Relaxed point defects in Sr3Sc2O5Te (P4/mmm)

Each is one defect in a periodic cell, named by the atoms that it adds and removes. Nearby atoms may have rearranged, and its site needn't be the most stable one. Unless it was free, the lattice is the bulk crystal's, which may come from another functional.

Te in place of one Sc atom (O40Sc15Sr24Te9, charge -1), loosely relaxed in r2SCAN:
88
Lattice="-8.2586 -8.2586 0 8.2586 -8.2586 0 0 -8.2586 11.1786" pbc="T T T"
O -2.154 -10.473 0.027
O -2.144 -2.431 0.022
O -1.536 -14.369 0.086
Sr -0.072 -12.196 0.075
Sr -4.034 -8.24 0.058
O 1.93 -12.287 1.864
Sc 6.136 -10.381 1.948
Sc -6.253 -10.311 1.945
Sc -2.092 -6.162 1.926
Sc 2.035 -6.202 1.936
Sc -2.057 -14.476 1.988
Sc -2.115 -10.307 1.999
Sc 2.057 -10.241 1.956
O -4.153 -6.199 2.021
O 2.088 -4.124 2.023
O 4.128 -6.192 2.075
Te 1.857 -14.423 2.218
O -0.039 -10.279 2.184
O 6.139 -8.304 2.227
O -2.143 -8.231 2.172
O -0.033 -6.176 2.179
O -2.074 -12.378 2.284
O 4.081 -10.356 2.341
O -4.181 -10.287 2.28
O -0.047 -2.15 2.259
O -6.321 -8.324 2.428
O 2.056 -8.227 2.354
O -2.13 -4.163 2.414
O -0.193 -14.475 2.765
Sr 4.025 -12.461 3.716
Sr -4.159 -12.392 3.661
Sr 4.129 -8.26 3.712
Sr -4.213 -8.202 3.741
Sr -0.048 -8.224 3.681
Sr -0.032 -4.155 3.713
Sr -0.124 -16.644 3.827
Sr -0.067 -12.321 3.813
Te -2.105 -10.285 5.523
Te 2.058 -6.179 5.517
Te 2.05 -18.599 5.615
Te -2.071 -14.469 5.645
Te 6.183 -14.462 5.592
Te 2.058 -10.354 5.551
Te 6.179 -10.393 5.679
Te 2.099 -14.459 6.001
Sr -4.071 -16.589 7.393
Sr -4.08 -12.321 7.403
Sr -0.043 -8.303 7.425
Sr 0.04 -20.666 7.515
Sr 0.016 -16.531 7.503
Sr 4.191 -16.501 7.519
Sr 0.026 -12.368 7.496
Sr 4.186 -12.426 7.548
O -6.189 -16.581 8.624
O -4.038 -14.441 8.612
O -2.022 -12.371 8.828
O 0.073 -22.779 8.871
O -4.111 -18.63 8.944
O 4.154 -18.546 8.903
O 2.089 -16.519 8.912
O -1.996 -20.675 8.968
O 2.132 -20.643 9.043
O 6.207 -16.52 9.042
Sc -6.07 -14.511 8.959
O 0.004 -14.45 9.029
O 0.008 -10.348 8.981
O 0.021 -18.588 9.067
O -2.04 -16.53 9.064
Sc -2.077 -14.428 9.124
Sc -2.065 -18.6 9.235
Sc 2.117 -18.573 9.219
Sc 2.078 -14.454 9.193
O 2.095 -12.371 9.202
Sc 2.074 -10.272 9.209
Sc 6.312 -14.465 9.332
O 4.2 -14.443 9.275
Sc -2.069 -10.338 9.283
O -5.716 -14.839 10.786
Sr 0.078 -16.48 11.055
Sr 3.99 -16.445 11.131
Sr -7.84 -16.206 11.11
O -2.124 -14.261 11.122
Sr -0.145 -12.427 11.089
O -6.1 -18.253 11.172
O 2.102 -18.248 11.173
O 1.977 -14.738 11.174
Sr -4.306 -12.683 11.168
Sr 4.032 -12.305 11.15

Te in place of one Sc atom (O40Sc15Sr24Te9, charge -3), loosely relaxed in r2SCAN:
88
Lattice="-8.2586 -8.2586 0 8.2586 -8.2586 0 0 -8.2586 11.1786" pbc="T T T"
Sr 4.296 -8.185 0.03
O 5.938 -6.012 0.028
Sr -7.756 -8.173 0.142
Sr -4.162 -8.205 0.312
O 2.361 -12.171 1.216
Sc 2.079 -10.247 1.83
Sc -6.155 -10.444 1.907
Sc -2.024 -10.377 1.945
Sc 6.117 -10.366 1.948
Sc -2.089 -14.395 2.031
O 6.194 -8.287 2.038
Sc -2.022 -6.244 1.953
Sc 2.161 -6.233 1.955
O -0.029 -2.255 2.043
Te 1.083 -13.851 2.079
O -1.956 -8.321 2.115
O -3.973 -6.348 2.113
O 0.084 -6.215 2.098
O -4.089 -10.304 2.226
O -2.088 -4.185 2.225
O 0.052 -10.382 2.306
O -6.28 -8.543 2.3
O 2.136 -4.211 2.272
O 4.099 -10.282 2.372
O 2.098 -8.236 2.395
O 4.175 -6.237 2.444
O -2.163 -12.356 2.462
O -0.534 -14.534 3.287
Sr 3.878 -12.595 3.398
Sr -4.309 -8.185 3.647
Sr 0 -4.189 3.639
Sr 0.039 -16.713 3.719
Sr 0.027 -8.29 3.689
Sr -4.164 -12.376 3.781
Sr 4.152 -8.29 3.779
Sr -0.327 -12.279 4.123
Te 6.197 -10.368 5.55
Te -2.054 -6.195 5.486
Te -6.203 -10.373 5.621
Te 2.043 -10.375 5.623
Te 2.037 -6.209 5.636
Te -2.143 -10.222 5.715
Te 2.045 -14.43 5.792
Te -2.129 -14.434 5.925
Sr 0.037 -20.663 7.446
Sr 0.014 -16.519 7.441
Sr 4.172 -16.452 7.439
Sr 4.181 -12.405 7.367
Sr -4.106 -16.564 7.479
Sr -4.141 -12.344 7.504
Sr -0.047 -8.27 7.506
Sr 0.034 -12.39 7.595
O -6.214 -16.58 8.713
O 2.085 -16.472 8.741
O -2.021 -20.648 8.845
O -4.081 -14.427 8.845
O -4.085 -18.647 8.879
O 0.025 -18.595 8.88
O 4.13 -18.518 8.879
O 4.195 -14.403 8.883
O 0.02 -22.713 8.99
O -2.016 -16.548 8.984
O 6.168 -16.49 9.048
O -2.038 -12.381 8.987
O 2.129 -12.388 9.023
O 2.082 -20.61 9.082
Sc -6.143 -14.523 9.116
Sc -2.054 -14.484 9.119
O 0.053 -14.458 9.097
O -0.001 -10.35 9.056
Sc -2.042 -18.587 9.184
Sc 2.112 -18.463 9.188
Sc 2.146 -14.456 9.174
Sc -2.098 -10.304 9.245
Sc 2.104 -10.321 9.174
Sc 6.239 -14.422 9.277
Sr 0.167 -20.309 10.942
O -5.857 -14.882 10.94
Sr -4.128 -12.835 11.048
Sr 4.208 -12.362 10.998
O -2.025 -18.832 11.148
O -6.022 -18.433 11.128
O 1.898 -18.002 11.095
Sr 0.061 -16.268 11.139
O -2.009 -14.419 11.128
O 2.327 -14.653 11.162
Sr -0.302 -12.33 11.175
O -2.259 -10.525 11.176

Te in place of one Sc atom (O40Sc15Sr24Te9, charge -2, atomic moments summing to 0.7 μB), loosely relaxed in r2SCAN:
88
Lattice="-8.2586 -8.2586 0 8.2586 -8.2586 0 0 -8.2586 11.1786" pbc="T T T"
Sr -4.209 -4.522 0.013
Sr -0.024 -0.435 0.001
Sr -4.345 -8.218 0.316
O 2.239 -12.123 1.528
Te 1.093 -14.369 1.686
Sc -6.17 -10.48 1.944
Sc 2.105 -10.16 1.872
Sc -2.06 -14.43 1.966
Sc 6.131 -10.382 1.966
Sc -2.033 -10.324 1.952
O 6.269 -8.297 2.016
Sc -2.044 -6.252 1.956
Sc 2.172 -6.209 1.957
O -4.006 -6.311 2.106
O 0.077 -6.201 2.059
O -0.014 -2.23 2.111
O -4.09 -10.352 2.184
O -2.01 -8.299 2.235
O -2.103 -4.18 2.2
O -2.059 -12.361 2.313
O 0.05 -10.336 2.264
O 4.135 -10.236 2.305
O -6.217 -8.532 2.253
O 4.207 -6.229 2.418
O 2.141 -4.218 2.373
O 2.112 -8.183 2.455
O -0.444 -14.495 3.171
Sr 3.901 -12.566 3.44
Sr 0.043 -16.706 3.747
Sr 0.021 -8.252 3.713
Sr -4.248 -8.194 3.653
Sr -0.006 -4.202 3.671
Sr -4.076 -12.399 3.772
Sr 4.189 -8.255 3.79
Sr -0.084 -12.291 3.874
Te 6.195 -10.364 5.542
Te -2.047 -6.199 5.507
Te -6.171 -10.365 5.619
Te 2.078 -10.33 5.605
Te -6.211 -14.444 5.679
Te 2.057 -14.434 5.715
Te -2.069 -10.287 5.673
Te -2.122 -14.435 5.88
Sr 0.017 -16.496 7.43
Sr 4.182 -16.467 7.411
Sr 4.183 -12.396 7.376
Sr 0.027 -20.636 7.484
Sr -4.14 -16.524 7.515
Sr -4.168 -12.375 7.544
Sr 0.027 -12.406 7.534
Sr -0.006 -8.259 7.499
O 2.093 -16.458 8.743
O 4.196 -14.441 8.821
O 0.007 -22.699 8.91
O -2.043 -20.62 8.891
O -4.092 -18.617 8.918
O 0.027 -18.562 8.907
O 4.136 -18.51 8.916
O -6.212 -16.555 8.9
O -2.016 -16.52 8.921
O -4.139 -14.433 8.946
O 2.132 -12.396 8.913
O -2.045 -12.392 8.984
O 0.008 -10.346 9.016
O 6.222 -16.508 9.08
Sc -2.09 -14.48 9.143
O 0.044 -14.444 9.121
O 2.064 -20.594 9.167
Sc -2.045 -18.547 9.183
Sc 2.105 -18.451 9.191
Sc -6.218 -14.493 9.212
Sc 2.157 -14.437 9.163
Sc 6.232 -14.409 9.249
Sc 2.109 -10.359 9.178
Sc -2.098 -10.345 9.194
Sr -3.98 -20.574 11.067
Sr 0.165 -20.166 11.081
O 1.91 -18.018 11.113
Sr 4.276 -16.414 11.14
Sr 0.054 -16.257 11.088
O -5.882 -14.646 11.123
O -2.023 -14.427 11.14
Sr -0.284 -12.444 11.149
O 2.124 -10.364 11.146
O -1.998 -18.714 11.153
O 2.329 -14.609 11.157
O 5.841 -14.321 11.165
O -2.006 -10.413 11.162

Sr in place of one O atom (O39Sc16Sr25Te8, charge +2), relaxed in r2SCAN:
88
Lattice="-8.2586 -8.2586 0 8.2586 -8.2586 0 0 -8.2586 11.1786" pbc="T T T"
Sr 0.037 -15.177 0.002
O -2.105 -14.068 0
Sr -0.034 -11.866 0.003
Sr 4.481 -8.213 0.001
O -1.988 -6.233 0
O 2.058 -6.149 0
Sr -0.009 -4.571 0
Sr 4.116 -4.167 0
Sr 0.037 -1.301 0
O -6.405 -8.223 1.727
O 6.373 -8.235 1.839
Sc -2.084 -14.291 2.022
Sc 2.126 -14.316 1.992
Sc -6.135 -10.436 2.021
Sc 6.172 -10.429 2.027
Sc -2.104 -10.235 1.985
Sc 2.111 -10.243 1.973
Sc -2.095 -6.226 1.975
Sc 2.108 -6.217 1.987
O 0.007 -10.283 2.098
O 0.013 -6.177 2.137
O 0.015 -14.245 2.211
O 4.17 -10.246 2.234
O -4.152 -6.25 2.236
O 4.169 -6.222 2.212
O 0.02 -2.218 2.219
O -2.12 -12.275 2.334
O 2.149 -12.3 2.278
O -4.153 -10.206 2.293
O 2.067 -8.232 2.338
O -2.116 -4.186 2.335
O -2.036 -8.231 2.385
O 2.153 -4.176 2.351
Sr 0.019 -16.484 3.553
Sr 0.026 -12.277 3.72
Sr 4.145 -8.229 3.723
Sr 0.012 -4.197 3.745
Sr -4.112 -12.357 3.8
Sr 4.131 -12.372 3.772
Sr -4.096 -8.218 3.786
Sr 0.016 -8.231 3.769
Te -2.035 -14.442 5.471
Te 2.075 -14.444 5.522
Te -6.191 -10.271 5.513
Te 6.222 -10.278 5.478
Te -6.188 -14.445 5.653
Te 6.224 -14.441 5.706
Te -2.033 -10.275 5.701
Te 2.067 -10.271 5.665
Sr -4.093 -16.476 7.393
Sr 0.016 -16.491 7.404
Sr 0.011 -12.456 7.433
Sr -4.128 -12.375 7.405
Sr 4.146 -12.356 7.376
Sr 0.027 -20.536 7.457
Sr 4.146 -16.489 7.46
Sr 0.019 -8.221 7.625
O -2.12 -20.531 8.84
O -2.035 -16.487 8.794
O 2.064 -16.49 8.84
O -2.118 -12.441 8.848
O 2.151 -12.432 8.825
O 2.152 -20.564 8.906
O -4.153 -18.463 8.884
O 4.168 -18.512 8.947
O 0.015 -22.509 8.965
O -4.151 -14.509 8.953
O 4.17 -14.48 8.968
O 0.013 -14.436 9.041
O 0.019 -10.475 8.956
O 0.006 -18.545 9.077
Sc -2.084 -10.423 9.149
Sc -2.103 -18.492 9.189
Sc 2.108 -18.503 9.199
Sc -2.092 -14.481 9.203
Sc 2.109 -14.473 9.191
Sc -6.134 -14.321 9.186
Sc 6.177 -14.286 9.156
Sc 2.122 -10.433 9.151
O 6.367 -16.492 9.333
O -6.403 -16.482 9.447
Sr 4.11 -20.5 11.162
O -2.125 -18.502 11.177
O 2.104 -18.55 11.175
Sr -4.392 -16.589 11.176
Sr 0.012 -16.463 11.176
O 2.184 -10.676 11.175
O -2.111 -10.648 11.177

Sr in place of one O atom (O39Sc16Sr25Te8, charge +4), relaxed in r2SCAN:
88
Lattice="-8.2586 -8.2586 0 8.2586 -8.2586 0 0 -8.2586 11.1786" pbc="T T T"
Sr 0.942 -14.453 0.001
Sr 4.037 -12.215 0.012
O 2.085 -10.094 0.002
Sr -4.22 -8.432 0.008
Sr 4.013 -8.177 0.001
Sr -0.047 -8.085 0.001
O 1.944 -6.193 -0.001
Sr -0.047 -4.304 0.001
Sr 4.014 -4.213 0.002
O 2.086 -2.295 0.003
O 1.994 -12.587 1.719
O -6.264 -8.063 1.717
Sc -1.976 -14.455 1.912
Sc -6.2 -10.353 1.96
Sc 6.145 -10.424 1.989
Sc 2.058 -10.297 1.958
Sc -2.113 -10.226 1.986
Sc -2.095 -6.195 1.987
Sc 2.06 -6.194 1.965
O 4.174 -6.194 1.951
O -2.073 -12.334 2.074
O 6.185 -8.316 2.075
O 4.096 -10.434 2.228
O -0.003 -10.314 2.165
O -4.162 -10.214 2.231
O 0.002 -6.195 2.189
O -0.003 -2.076 2.165
O 2.109 -8.257 2.273
O 2.11 -4.133 2.277
O 0.039 -14.454 2.414
O -2.043 -8.223 2.359
O -4.129 -6.195 2.419
O -2.044 -4.168 2.361
Sc 2.143 -14.455 2.595
Sr -4.085 -12.39 3.64
Sr 4.172 -8.259 3.638
Sr -0.103 -16.59 3.691
Sr -0.103 -12.318 3.692
Sr 0.023 -8.238 3.734
Sr 0.022 -4.152 3.735
Sr 4.255 -12.349 3.851
Sr -4 -8.299 3.851
Te -2.047 -14.456 5.457
Te 2.092 -14.454 5.508
Te -2.039 -18.584 5.584
Te -6.178 -10.326 5.589
Te -2.039 -10.322 5.586
Te 2.079 -10.319 5.588
Te -6.169 -14.453 5.671
Te 6.204 -14.453 5.712
Sr -3.991 -16.556 7.313
Sr -3.99 -12.35 7.316
Sr 0.029 -16.5 7.438
Sr 0.028 -12.406 7.44
Sr -0.108 -20.581 7.479
Sr 4.173 -16.519 7.536
Sr 4.172 -12.386 7.536
Sr -0.108 -8.324 7.479
Sc -6.108 -14.452 8.594
O -4.12 -14.453 8.723
O 0.038 -22.711 8.755
O -2.035 -16.481 8.807
O -2.035 -12.423 8.812
O 4.095 -18.7 8.942
O -4.165 -18.463 8.943
O 2.11 -16.519 8.907
O 2.109 -12.386 8.908
O 0.001 -18.584 9.009
O 0.006 -14.453 8.978
O 0.002 -10.323 9.01
O -2.077 -20.589 9.096
O 6.183 -16.572 9.097
Sc 2.061 -18.554 9.225
Sc -2.114 -18.48 9.186
Sc -2.091 -14.453 9.181
Sc 2.062 -14.453 9.213
O 4.174 -14.453 9.221
Sc -2.114 -10.423 9.189
Sc 2.062 -10.351 9.227
Sc 6.282 -14.451 9.262
O 1.998 -20.867 9.514
O -6.262 -16.296 9.511
O -1.461 -22.711 11.176
Sr -0.22 -19.978 11.177
O -2.068 -18.299 11.175
O -2.086 -14.454 11.173
O -2.069 -10.605 11.177
Sr -0.22 -8.928 11.177

Sr in place of one O atom (O39Sc16Sr25Te8, charge -2), relaxed in r2SCAN:
88
Lattice="-8.2586 -8.2586 0 8.2586 -8.2586 0 0 -8.2586 11.1786" pbc="T T T"
O 2.194 -10.176 0.045
O -1.857 -10.093 0.006
O -6.323 -9.734 0.029
Sr -3.982 -8.427 0.049
O 1.947 -6.348 0.008
O -2.153 -6.008 0.023
O -2.444 -2.479 0.025
Sr 3.978 -12.474 0.324
Sc -1.937 -14.504 1.914
Sc -6.24 -10.194 1.939
O 2.097 -4.072 1.926
Sc 6.065 -10.464 2.045
O -4.103 -10.28 2.026
Sc -2.019 -10.266 1.98
Sc 2.097 -10.304 2.022
Sc -2.066 -6.171 2.013
Sc 2.077 -6.191 1.988
O 4.186 -6.152 1.952
O -2.001 -12.361 2.065
O 6.148 -8.324 2.131
O -0.068 -2.111 2.144
O 0.039 -10.293 2.247
O 2.108 -8.229 2.242
O 0.008 -6.134 2.193
O 0.108 -14.398 2.283
Sc 2.25 -14.385 2.301
O -2.052 -8.218 2.282
O 2.186 -12.323 2.375
O -6.117 -8.182 2.411
O 4.099 -10.334 2.469
O -2.074 -4.172 2.5
O -4.019 -6.129 2.589
Sr -4.088 -12.352 3.496
Sr -0.013 -16.523 3.612
Sr 0.05 -12.375 3.702
Sr 0.034 -8.218 3.716
Sr 4.17 -8.212 3.677
Sr 0.05 -4.092 3.67
Sr -4.076 -8.267 3.79
Sr 4.16 -12.35 3.984
Te 2.119 -6.15 5.323
Te -2.003 -14.454 5.416
Te -6.214 -10.264 5.377
Te -2.008 -10.321 5.475
Te -2.085 -18.532 5.683
Te 2.048 -10.257 5.707
Te 6.214 -14.475 5.758
Te 2.111 -14.408 5.836
Sr -4.03 -12.355 7.153
Sr -0.117 -20.595 7.36
Sr -4.155 -16.458 7.458
Sr 0.04 -16.512 7.484
Sr 4.115 -16.535 7.519
Sr 0.075 -12.345 7.505
Sr -0.012 -8.256 7.583
Sr 4.108 -12.339 7.674
O -6.183 -12.282 8.16
O 4.078 -18.642 8.716
O -4.065 -14.337 8.652
O -2.013 -12.44 8.658
O 0.059 -22.603 8.808
O -2.06 -16.463 8.916
O -6.166 -16.375 8.858
Sc -6.083 -14.12 8.916
O 0.01 -18.597 8.989
O 2.072 -16.55 9.028
O -0.003 -14.425 9.032
O -2.105 -20.61 9.146
O -4.143 -18.502 9.141
O 6.102 -16.612 9.069
O -0.076 -10.369 9.054
Sc 2.097 -18.798 9.179
Sc -2.066 -18.513 9.216
Sc 2.059 -14.477 9.199
Sc 6.282 -14.509 9.229
Sc -2.112 -14.399 9.204
O 4.154 -14.442 9.211
Sc -2.228 -10.516 9.182
O 2.087 -12.331 9.27
Sc 1.999 -10.145 9.289
Sr 0.981 -23.668 11.131
Sr 0.179 -16.64 11.073
Sr 3.877 -16.49 11.132
O -1.607 -22.768 11.157
Sr -0.288 -20.465 11.16
Sr 0.08 -12.68 11.173
Sr 4.031 -12.516 11.163
Sr -0.789 -9.07 11.166

Sr in place of one O atom (O39Sc16Sr25Te8, charge -4), loosely relaxed in r2SCAN:
88
Lattice="-8.2586 -8.2586 0 8.2586 -8.2586 0 0 -8.2586 11.1786" pbc="T T T"
Sr 3.912 -12.48 0.003
O 2.132 -10.472 0
O -6.176 -10.211 0.008
O -1.996 -9.874 0.003
Sr 0.101 -8.103 0.016
O 2.11 -6.173 0.009
O 5.782 -6.191 0.006
Sr 0.112 -4.271 0.006
O -2.06 -2.505 0.004
Sr -0.322 -0.695 0.011
Sr -4.363 -8.234 0.075
Sc -2.034 -6.191 1.942
Sc -2.023 -14.455 1.996
Sc 2.048 -14.447 2.046
Sc 6.151 -10.472 1.982
Sc 2.11 -10.372 1.988
Sc -6.168 -10.291 1.998
Sc -2.087 -10.179 1.976
O -4.092 -6.197 1.972
Sc 2.123 -6.192 2.037
O -2.055 -12.285 2.058
O 6.197 -8.363 2.065
O 2.125 -8.278 2.142
O -4.108 -10.254 2.235
O 0.025 -10.26 2.172
O 0.056 -6.196 2.199
O 4.134 -6.193 2.245
O 2.122 -4.114 2.172
O 0.007 -2.14 2.175
O 4.145 -10.39 2.305
O -6.121 -8.294 2.449
O -2.017 -8.177 2.43
O -2.022 -4.212 2.444
O -0.013 -14.452 2.527
O 2.133 -12.36 2.479
Sr -4.061 -12.362 3.626
Sr 4.19 -8.284 3.635
Sr 0.004 -16.567 3.657
Sr 0.004 -12.341 3.667
Sr 0.062 -8.244 3.708
Sr 0.053 -4.149 3.718
Sr 4.141 -12.458 3.776
Sr -4.118 -8.191 3.761
Te 2.109 -6.179 5.409
Te -2.029 -14.441 5.516
Te -2.039 -18.596 5.603
Te -6.174 -10.333 5.562
Te -2.051 -10.328 5.577
Te 2.082 -10.332 5.583
Te 6.223 -14.442 5.665
Te 2.124 -14.438 5.755
Sr -4.115 -16.468 7.409
Sr -4.13 -12.445 7.395
Sr -0.006 -20.605 7.506
Sr 0.07 -16.505 7.47
Sr 0.057 -12.393 7.467
Sr -0.027 -8.301 7.51
Sr 4.176 -16.529 7.55
Sr 4.175 -12.355 7.556
O -6.145 -16.551 8.639
O -0.024 -22.708 8.653
O 2.119 -20.623 8.687
O -2.012 -16.443 8.721
O -2.033 -12.464 8.72
O 4.136 -18.65 8.869
O -4.119 -18.509 8.94
O 0.06 -14.447 8.948
O 4.124 -14.437 8.945
O 0.018 -18.533 8.996
O 2.117 -16.535 9.049
O 2.105 -12.357 9.02
O -0.005 -10.375 9.004
O -2.08 -20.537 9.144
O 6.162 -16.62 9.149
Sc -6.209 -14.474 9.131
Sc 2.102 -18.635 9.19
Sc -2.098 -18.434 9.21
O -4.097 -14.455 9.179
Sc -2.041 -14.454 9.2
Sc 2.104 -14.444 9.17
Sc 6.213 -14.449 9.185
Sc -2.117 -10.469 9.207
Sc 2.082 -10.262 9.191
Sr 0.079 -22.725 11.165
Sr -0.283 -19.978 11.169
Sr 4.148 -16.319 11.175
O -1.751 -14.437 11.164
Sr 4.159 -12.567 11.17

Sr in place of one O atom (O39Sc16Sr25Te8, charge +3, atomic moments summing to 0.4 μB), relaxed in r2SCAN:
88
Lattice="-8.2586 -8.2586 0 8.2586 -8.2586 0 0 -8.2586 11.1786" pbc="T T T"
Sr 0.149 -15.107 -0.001
O -2.06 -14.082 0
Sr -0.07 -11.832 0.001
Sr -0.023 -8.201 0.002
Sr 4.481 -8.24 0
O -1.941 -6.283 0
O 2.049 -6.117 0
Sr -0.027 -4.546 -0.001
Sr 0.01 -1.251 0
O -6.436 -8.185 1.697
O 6.361 -8.247 1.844
Sc -2.078 -14.306 2.011
Sc -6.145 -10.445 2.012
Sc 6.167 -10.443 2.015
Sc -2.107 -10.229 1.984
Sc 2.105 -10.232 1.974
Sc -2.083 -6.235 1.974
Sc 2.108 -6.208 1.973
O 0.009 -10.284 2.102
Sc 2.118 -14.358 2.237
O 0.017 -14.244 2.229
O 2.164 -12.328 2.196
O 4.164 -10.255 2.232
O -4.153 -6.286 2.18
O 0.022 -6.173 2.165
O 4.17 -6.213 2.208
O 0.015 -2.214 2.214
O -2.121 -12.274 2.303
O -4.16 -10.191 2.273
O -2.115 -4.197 2.327
O -2.017 -8.235 2.404
O 2.075 -8.22 2.358
O 2.15 -4.172 2.383
Sr -0.03 -16.527 3.561
Sr -0.011 -12.247 3.72
Sr 4.154 -8.227 3.712
Sr -4.103 -12.36 3.794
Sr 4.16 -12.341 3.769
Sr -4.04 -8.255 3.816
Sr 0.028 -8.219 3.781
Sr 0.012 -4.196 3.751
Te 2.073 -14.457 5.379
Te -2.032 -18.529 5.478
Te -2.035 -14.451 5.474
Te -6.181 -10.273 5.532
Te 6.225 -14.454 5.705
Te -2.035 -10.271 5.703
Te 2.075 -10.273 5.65
Te -6.186 -14.455 5.803
Sr -4.04 -16.514 7.361
Sr 0.027 -16.476 7.395
Sr 0.011 -12.455 7.426
Sr 4.153 -12.361 7.381
Sr -4.099 -12.34 7.407
Sr -0.013 -20.506 7.457
Sr 4.154 -16.484 7.469
Sr -0.03 -8.267 7.613
O -2.019 -16.49 8.773
O 2.072 -16.478 8.818
O 2.147 -12.431 8.794
O 0.015 -22.506 8.944
O -2.125 -20.53 8.873
O -4.161 -18.45 8.904
O 4.162 -18.518 8.948
Sc -6.144 -14.359 8.937
O -2.118 -12.453 8.854
O 2.163 -20.588 8.984
O -4.155 -14.544 9.004
O 4.168 -14.47 8.972
O 0.021 -14.43 9.013
O 0.014 -10.472 8.964
O 0.006 -18.544 9.073
Sc -2.108 -18.485 9.191
Sc 2.101 -18.489 9.2
Sc -2.083 -14.491 9.204
Sc 2.106 -14.466 9.207
Sc 6.18 -14.302 9.166
Sc -2.091 -10.438 9.161
Sc 2.112 -10.445 9.162
O 6.357 -16.502 9.328
O -6.435 -16.443 9.475
Sr 4.054 -20.499 11.165
O -2.096 -18.467 11.177
O 2.104 -18.522 11.176
Sr -4.394 -16.566 11.174
Sr 4.135 -12.427 11.176
O -2.128 -10.657 11.177
O 2.15 -10.692 11.176

Sr in place of one O atom (O39Sc16Sr25Te8, charge +1, atomic moments summing to 0.7 μB), loosely relaxed in r2SCAN:
88
Lattice="-8.2586 -8.2586 0 8.2586 -8.2586 0 0 -8.2586 11.1786" pbc="T T T"
Sr 4.075 -12.104 0.013
Sr -0.031 -11.891 0.01
O 2.043 -10.258 0.001
O -2.09 -10.198 0.002
Sr 4.525 -8.252 0.002
O -2.101 -2.367 0.004
O 2.257 -2.414 -0.001
Sr 0.098 -1.388 0.017
O -6.356 -8.221 1.777
Sc 2.127 -14.32 1.933
O 6.371 -8.211 1.857
Sc -2.083 -14.289 2.021
Sc -6.126 -10.443 2.036
Sc 6.204 -10.417 2.04
Sc -2.106 -10.233 1.997
Sc 2.09 -10.224 1.985
Sc -2.109 -6.236 1.971
Sc 2.098 -6.218 1.989
O -0.002 -10.276 2.127
O 0.004 -6.183 2.145
O 0.028 -14.25 2.184
O 2.145 -12.294 2.247
O 4.156 -10.238 2.159
O 4.164 -6.216 2.197
O -2.102 -12.273 2.335
O -4.13 -10.212 2.323
O -4.154 -6.235 2.262
O -2.103 -4.198 2.315
O 0.039 -2.214 2.259
O -2.043 -8.231 2.419
O 2.059 -8.224 2.375
O 2.15 -4.19 2.366
Sr 0.037 -16.487 3.531
Sr 4.134 -12.372 3.738
Sr 0.032 -12.286 3.711
Sr 4.159 -8.228 3.7
Sr 0.013 -4.2 3.741
Sr -4.109 -12.351 3.798
Sr -4.123 -8.214 3.78
Sr 0.006 -8.22 3.786
Te -2.033 -14.45 5.46
Te 2.066 -14.435 5.527
Te 6.225 -10.277 5.46
Te 2.068 -18.537 5.556
Te 2.066 -10.276 5.63
Te -6.196 -14.436 5.654
Te 6.226 -14.444 5.717
Te -2.037 -10.263 5.713
Sr -4.109 -16.474 7.387
Sr 0.012 -16.481 7.39
Sr 0.008 -12.453 7.438
Sr -4.121 -12.37 7.438
Sr 4.138 -12.344 7.377
Sr 0.031 -20.54 7.467
Sr 4.165 -16.492 7.483
Sr 0.027 -8.231 7.644
O -2.115 -20.522 8.834
O -2.037 -16.487 8.757
O 2.059 -16.484 8.807
O 2.144 -12.442 8.818
O 2.147 -20.553 8.92
O -4.136 -18.452 8.877
O -4.151 -14.505 8.91
O -2.103 -12.451 8.866
O 0.027 -10.469 8.939
O 0.022 -22.507 8.974
O 4.155 -18.5 9.022
O 4.159 -14.466 8.973
O 0.004 -14.44 9.028
O -0.002 -18.537 9.057
Sc 6.172 -14.282 9.14
Sc 2.122 -10.434 9.14
Sc -2.106 -18.488 9.185
Sc 2.092 -18.486 9.197
Sc -2.106 -14.491 9.201
Sc 2.098 -14.476 9.183
Sc -6.13 -14.317 9.23
Sc -2.056 -10.414 9.157
O 6.351 -16.464 9.299
O -6.378 -16.468 9.42
Sr -0.019 -23.503 11.16
O -2.114 -22.33 11.173
Sr -4.409 -16.639 11.162
Sr -0.032 -16.49 11.175
O -1.941 -14.577 11.175
O 2.033 -14.394 11.176
Sr -0.045 -12.87 11.173
Sr 4.074 -12.467 11.161
